Relaxed point defects in Ni5Ir3 (Cmmm)

Each is one defect in a periodic cell, named by the atoms that it adds and removes. Nearby atoms may have rearranged, and its site needn't be the most stable one. Unless it was free, the lattice is the bulk crystal's, which may come from another functional.

One Ni vacancy (Ir24Ni39, net moment 17 μB), relaxed in r2SCAN:
63
Lattice="7.1203 -7.3332 0 7.1203 7.3332 0 -7.1203 0 7.3539" pbc="T T T"
Ni 5.357 -5.506 0
Ni 8.884 -5.506 0
Ni 3.56 -3.667 0
Ir 7.12 -3.682 0
Ni 5.334 -1.833 0
Ni 8.906 -1.833 0
Ir 3.535 0 0
Ni 7.12 0 0
Ir 10.705 0 0
Ni 5.334 1.833 0
Ni 8.906 1.833 0
Ni 3.56 3.667 0
Ir 7.12 3.682 0
Ni 5.357 5.506 0
Ni 8.884 5.506 0
Ir 3.57 -5.478 1.835
Ni 1.809 -3.671 1.837
Ni 5.311 -3.662 1.837
Ir 3.55 -1.855 1.835
Ir 0 -1.803 1.837
Ir 7.12 -1.806 1.832
Ni -1.734 0 1.835
Ni 1.734 0 1.835
Ni 5.361 0 1.834
Ni 8.879 0 1.834
Ir 0 1.803 1.837
Ir 7.12 1.806 1.832
Ir 3.55 1.855 1.835
Ni 1.809 3.671 1.837
Ni 5.311 3.662 1.837
Ir 3.57 5.478 1.835
Ir 0 -3.667 3.677
Ni 3.56 -3.667 3.677
Ni -1.782 -1.832 3.682
Ni 1.782 -1.832 3.682
Ni 5.338 -1.832 3.672
Ni 8.903 -1.832 3.672
Ir -3.56 0 3.677
Ni 0 0 3.677
Ir 3.56 0 3.677
Ni 7.12 0 3.677
Ni -1.782 1.832 3.682
Ni 1.782 1.832 3.682
Ni 5.338 1.832 3.672
Ni 8.903 1.832 3.672
Ir 0 3.667 3.677
Ni 3.56 3.667 3.677
Ir 3.55 -5.478 5.518
Ni 1.809 -3.662 5.517
Ni 5.311 -3.671 5.517
Ir 3.57 -1.855 5.518
Ir 0 -1.806 5.522
Ir 7.12 -1.803 5.516
Ni -1.759 0 5.52
Ni 1.759 0 5.52
Ni 5.386 0 5.518
Ni 8.854 0 5.518
Ir 0 1.806 5.522
Ir 7.12 1.803 5.516
Ir 3.57 1.855 5.518
Ni 1.809 3.662 5.517
Ni 5.311 3.671 5.517
Ir 3.55 5.478 5.518

One Ir vacancy (Ir23Ni40, net moment 21.5 μB), relaxed in r2SCAN:
63
Lattice="7.1203 -7.3332 0 7.1203 7.3332 0 -7.1203 0 7.3539" pbc="T T T"
Ni 5.371 -5.497 0.026
Ni 8.869 -5.497 0.026
Ni 3.569 -3.671 0.006
Ir 7.12 -3.689 0.023
Ni 1.774 -1.827 0.001
Ni 5.333 -1.837 0.007
Ni 8.907 -1.837 0.007
Ir 3.546 0.007 0.003
Ni 7.12 0.002 0.002
Ir 10.694 0.007 0.003
Ni 5.338 1.831 0
Ni 8.902 1.831 0
Ni 3.551 3.662 0.006
Ni 5.346 5.506 0.001
Ir 3.584 -5.476 1.838
Ni 1.809 -3.67 1.838
Ni 5.349 -3.696 1.838
Ir 3.559 -1.864 1.838
Ir 0 -1.792 1.838
Ir 7.12 -1.826 1.838
Ni -1.723 0.024 1.838
Ni 1.723 0.024 1.838
Ni 5.363 -0.002 1.838
Ni 8.877 -0.002 1.838
Ir 7.12 1.807 1.838
Ir 3.536 1.857 1.838
Ni 1.771 3.638 1.838
Ni 5.311 3.663 1.838
Ir 3.561 5.469 1.838
Ni 1.782 -5.502 3.676
Ir 0 -3.668 3.678
Ni 3.569 -3.671 3.671
Ni -1.774 -1.827 3.676
Ni 1.774 -1.827 3.676
Ni 5.333 -1.837 3.67
Ir -3.546 0.007 3.674
Ni 0 -0.001 3.678
Ir 3.546 0.007 3.674
Ni 7.12 0.002 3.675
Ni -1.749 1.837 3.651
Ni 1.749 1.837 3.651
Ni 5.338 1.831 3.676
Ir 0 3.644 3.654
Ni 3.551 3.662 3.671
Ni 1.787 5.496 3.67
Ir 0 -5.521 5.536
Ir 3.56 -5.475 5.515
Ni 1.815 -3.672 5.518
Ni 5.306 -3.672 5.513
Ir 3.56 -1.858 5.515
Ir 0 -1.828 5.54
Ir 7.12 -1.828 5.491
Ni -1.747 0.001 5.513
Ni 1.747 0.001 5.513
Ni 5.373 0.001 5.518
Ni 8.867 0.001 5.518
Ir 0 1.812 5.495
Ir 3.56 1.858 5.515
Ni 1.815 3.661 5.513
Ni 5.306 3.661 5.518
Ir 3.56 5.475 5.515
Ir 0 3.665 7.353
Ni 0 7.332 7.353
